Relaxed surfaces of SMg5Se4 (R-3m)

Miller indices refer to the conventional cell with roughly a = 3.8 Å, c = 46.8 Å. A slab's termination, or an adsorbate's site, needn't be the most stable one. Unless it was free, the lattice is the bulk crystal's, which may come from another functional.

A (1 0 -1 10) slab (20 Mg, 4 S and 16 Se atoms), relaxed in r2SCAN+rVV10:
40
Lattice="3.82 0 0 0 19.0996 0 0 0 22.529" pbc="T T F"
Se 1.91 1.872 7.043
Se 1.91 5.753 7.043
Se 1.91 9.631 7.078
Se 1.91 17.105 7.115
Mg 0 3.817 7.301
Mg 0 7.691 7.325
S 1.91 13.4 7.302
Mg 0 19.035 7.324
Mg 0 11.567 7.411
Mg 0 15.201 7.464
Mg 1.91 1.883 9.765
Mg 1.91 5.733 9.775
Mg 1.91 9.584 9.813
Se 0 3.811 9.917
Se 0 7.657 9.948
Mg 1.91 13.445 9.875
Mg 1.91 17.103 9.86
Se 0 19.046 9.936
Se 0 11.497 10.006
S 0 15.289 9.987
Se 1.91 1.872 12.523
S 1.91 17.18 12.542
Se 1.91 5.713 12.581
Se 1.91 9.559 12.612
Se 1.91 13.423 12.593
Mg 0 3.785 12.716
Mg 0 15.366 12.669
Mg 0 19.024 12.654
Mg 0 7.636 12.754
Mg 0 11.487 12.764
Mg 1.91 1.802 15.118
Mg 1.91 17.268 15.065
Mg 1.91 5.679 15.204
Mg 1.91 9.552 15.228
Mg 1.91 13.434 15.205
S 0 19.069 15.227
Se 0 15.364 15.414
Se 0 3.738 15.451
Se 0 7.616 15.486
Se 0 11.498 15.486

A (10-17) slab (40 Mg, 8 S and 32 Se atoms), relaxed in r2SCAN+rVV10:
80
Lattice="7.64 0 0 -1.91 17.4005 0 0 0 26.1795" pbc="T T F"
S -0.002 0.395 7.178
Se 3.819 3.535 7.596
Mg 1.626 2.059 7.734
Mg 6.012 2.06 7.733
Se -0.001 4.061 7.705
Mg 1.942 5.717 8.22
Mg 5.699 5.719 8.22
Se 3.82 7.529 8.221
Se 0.002 7.64 8.23
Mg 1.896 9.456 8.782
Mg 5.743 9.451 8.783
Se 3.823 11.326 8.78
Se -0.008 11.377 8.805
Mg 1.909 13.199 9.343
Mg 5.732 13.231 9.346
Se 0.049 15.125 9.395
Se 3.778 15.107 9.388
Mg 5.731 16.986 9.499
Mg 1.912 16.94 10.039
S 1.95 1.471 10.17
S 5.684 1.463 10.167
Mg 3.819 3.241 10.351
Mg 0.002 3.321 10.505
Se 1.938 5.19 10.769
Se 5.702 5.187 10.768
Mg 0 7.143 10.904
Mg 3.82 7.125 11.038
Se 1.915 9.001 11.36
Se 5.724 8.998 11.359
Mg 0.001 10.938 11.513
Mg 3.819 10.931 11.496
Se 1.915 12.796 11.943
Se 5.726 12.796 11.929
Mg -0.013 14.736 12.066
Mg 3.834 14.735 12.067
Se 5.729 16.615 12.41
Se 1.911 16.611 12.58
Mg 1.875 1.137 12.739
Mg 5.764 1.137 12.739
S -0.001 2.941 13.073
S 3.821 2.93 13.106
Mg 1.945 4.734 13.441
Mg 5.696 4.734 13.44
Se -0.001 6.66 13.6
Se 3.821 6.656 13.769
Mg 1.923 8.535 14.113
Mg 5.716 8.535 14.112
Se -0.005 10.475 14.237
Se 3.824 10.475 14.25
Mg 1.909 12.333 14.667
Mg 5.731 12.34 14.683
Se -0.005 14.27 14.82
Se 3.826 14.272 14.82
Mg 5.73 16.146 15.142
Mg 1.91 16.128 15.275
Se 1.882 0.68 15.41
Se 5.758 0.684 15.412
Mg 3.818 2.549 15.675
Mg 0.001 2.629 15.828
S 1.87 4.399 16.009
S 5.776 4.407 16.013
Mg -0.002 6.331 16.141
Mg 3.819 6.284 16.681
Se 1.861 8.145 16.785
Se 5.772 8.164 16.791
Mg 3.818 10.039 16.834
Mg 0.001 10.071 16.837
Se 1.918 11.894 17.374
Se 5.727 11.945 17.399
Mg 0.014 13.815 17.398
Mg 3.807 13.819 17.397
Se 1.908 15.631 17.95
Mg 1.878 0.153 17.959
Mg 5.761 0.152 17.959
Se 5.73 15.741 17.958
Mg 2.194 3.811 18.446
Mg 5.448 3.81 18.446
Se 3.821 1.809 18.474
Se 0.001 2.335 18.583
S 3.822 5.476 19.001
